Relaxed structures: MgMoO4

In MgMoO4, one Mg atom in 4 was replaced by Ru or Pd. All runs used one cell of 24 atoms, in which the atoms and the lattice relaxed.

Ru substituting for Mg in MgMoO4 (P2/c), 1 in 4, relaxed in HSE06:
24
Lattice="-4.691 0 -4.8977 4.654 0 -4.8545 -4.6725 -5.6982 -0.0216" pbc="T T T"
Mo -2.369 -3.912 -8.544
Mg -0.04 -1.003 -8.511
O -5.853 -4.957 -7.782
O -1.383 -2.241 -7.607
O -3.394 -3.465 -7.008
O 1.158 -0.685 -6.808
Ru -4.696 -4.879 -6.117
Mo -2.406 -1.795 -6.1
O -1.204 -0.685 -5.382
O 3.523 -0.706 -5.334
O -5.998 -3.465 -5.226
O -1.347 -3.443 -5.177
O -3.366 -2.231 -4.575
O 1.336 -2.241 -4.583
O -3.538 -4.957 -4.452
O -8.218 -4.982 -4.419
Mo -2.35 -3.899 -3.668
Mg -0.006 -1.003 -3.679
O -5.828 -4.982 -2.96
O -1.335 -2.231 -2.761
O -3.353 -3.443 -2.159
O 1.122 -0.706 -1.959
Mg -4.677 -4.672 -1.241
Mo -2.294 -1.795 -1.235

Ru substituting for Mg in MgMoO4 (P2/c), 1 in 4, relaxed in PBEsol:
24
Lattice="-4.6653 0 -4.9234 4.6431 0 -4.8937 -4.6542 -5.6639 -0.0148" pbc="T T T"
Mo -2.347 -3.87 -8.597
Mg -0.036 -0.976 -8.563
O -5.794 -4.917 -7.777
O -1.371 -2.24 -7.666
O -3.396 -3.474 -7.016
O 1.152 -0.636 -6.819
Ru -4.668 -4.846 -6.151
Mo -2.392 -1.81 -6.125
O -1.18 -0.636 -5.452
O 3.534 -0.699 -5.37
O -5.94 -3.474 -5.285
O -1.321 -3.418 -5.223
O -3.353 -2.22 -4.568
O 1.343 -2.24 -4.606
O -3.542 -4.917 -4.524
O -8.199 -4.969 -4.422
Mo -2.335 -3.853 -3.689
Mg 0.008 -0.976 -3.708
O -5.78 -4.969 -2.985
O -1.318 -2.22 -2.81
O -3.349 -3.418 -2.155
O 1.104 -0.699 -1.978
Mo -2.279 -1.81 -1.253
Mg -4.657 -4.679 -1.242

Ru substituting for Mg in MgMoO4 (P2/c), 1 in 4, relaxed in r2SCAN:
24
Lattice="-4.6845 0 -4.9278 4.6427 0 -4.8796 -4.6636 -5.6939 -0.0241" pbc="T T T"
Mo -2.368 -3.909 -8.594
Mg -0.05 -0.986 -8.565
O -5.829 -4.959 -7.804
O -1.38 -2.241 -7.657
O -3.411 -3.473 -7.034
O 1.141 -0.66 -6.848
Ru -4.69 -4.873 -6.154
Mo -2.404 -1.799 -6.131
O -1.193 -0.66 -5.411
O 3.52 -0.693 -5.356
O -5.968 -3.473 -5.273
O -1.338 -3.444 -5.217
O -3.372 -2.231 -4.589
O 1.327 -2.241 -4.602
O -8.215 -4.993 -4.451
O -3.551 -4.959 -4.503
Mo -2.347 -3.892 -3.69
Mg -0.002 -0.986 -3.695
O -5.807 -4.993 -2.977
O -1.323 -2.231 -2.791
O -3.357 -3.444 -2.162
O 1.112 -0.693 -1.976
Mg -4.669 -4.694 -1.25
Mo -2.291 -1.799 -1.249

Pd substituting for Mg in MgMoO4 (P2/c), 1 in 4, spin-polarized, relaxed in HSE06:
24
Lattice="-4.7222 0 -4.9044 4.7177 0 -4.8908 -4.7199 -5.7526 -0.0068" pbc="T T T"
Mo -2.364 -3.933 -8.574
Mg -0.017 -1.041 -8.596
O -5.894 -5.06 -7.917
O -1.362 -2.237 -7.621
O -3.373 -3.437 -7.078
O 1.186 -0.764 -6.923
Pd -4.723 -4.833 -6.129
Mo -2.384 -1.8 -6.119
O 3.559 -0.706 -5.408
O -1.192 -0.764 -5.321
O -1.373 -3.495 -5.199
O -6.073 -3.437 -5.179
O -3.39 -2.277 -4.617
O 1.356 -2.237 -4.623
O -8.272 -4.997 -4.425
O -3.552 -5.06 -4.34
Mo -2.362 -3.942 -3.677
Mg 0.012 -1.041 -3.648
O -5.892 -4.997 -2.942
O -1.334 -2.277 -2.736
O -3.35 -3.495 -2.154
O 1.157 -0.706 -1.932
Mg -4.72 -4.693 -1.231
Mo -2.339 -1.8 -1.234

Pd substituting for Mg in MgMoO4 (P2/c), 1 in 4, spin-polarized, relaxed in PBEsol:
24
Lattice="-4.6933 0 -4.9089 4.702 0 -4.9077 -4.6977 -5.714 -0.0006" pbc="T T T"
Mo -2.341 -3.907 -8.59
Mg -0.004 -1.004 -8.609
O -5.837 -5.032 -7.896
O -1.345 -2.237 -7.656
O -3.367 -3.44 -7.059
O 1.172 -0.726 -6.927
Pd -4.692 -4.822 -6.136
Mo -2.366 -1.8 -6.134
O 3.567 -0.686 -5.416
O -1.161 -0.726 -5.344
O -1.34 -3.457 -5.219
O -6.017 -3.44 -5.213
O -3.372 -2.26 -4.605
O 1.356 -2.237 -4.615
O -8.245 -4.989 -4.424
O -3.548 -5.032 -4.376
Mo -2.346 -3.889 -3.682
Mg 0.015 -1.004 -3.662
O -5.841 -4.989 -2.941
O -1.319 -2.26 -2.758
O -3.351 -3.457 -2.144
O 1.137 -0.686 -1.946
Mg -4.697 -4.686 -1.228
Mo -2.325 -1.8 -1.229

Pd substituting for Mg in MgMoO4 (P2/c), 1 in 4, spin-polarized, relaxed in r2SCAN:
24
Lattice="-4.7195 0 -4.9258 4.7063 0 -4.9037 -4.7129 -5.7459 -0.0111" pbc="T T T"
Mo -2.368 -3.937 -8.606
Mg -0.024 -1.018 -8.629
O -5.882 -5.067 -7.939
O -1.359 -2.235 -7.658
O -3.384 -3.44 -7.097
O 1.169 -0.748 -6.954
Pd -4.721 -4.837 -6.155
Mo -2.385 -1.795 -6.145
O 3.559 -0.689 -5.416
O -1.185 -0.748 -5.333
O -1.364 -3.491 -5.226
O -6.058 -3.44 -5.212
O -3.399 -2.273 -4.631
O 1.342 -2.235 -4.629
O -8.275 -5.011 -4.453
O -3.56 -5.067 -4.37
Mo -2.361 -3.935 -3.692
Mg 0.007 -1.018 -3.658
O -5.874 -5.011 -2.952
O -1.324 -2.273 -2.753
O -3.359 -3.491 -2.157
O 1.144 -0.689 -1.945
Mg -4.715 -4.709 -1.24
Mo -2.338 -1.795 -1.239
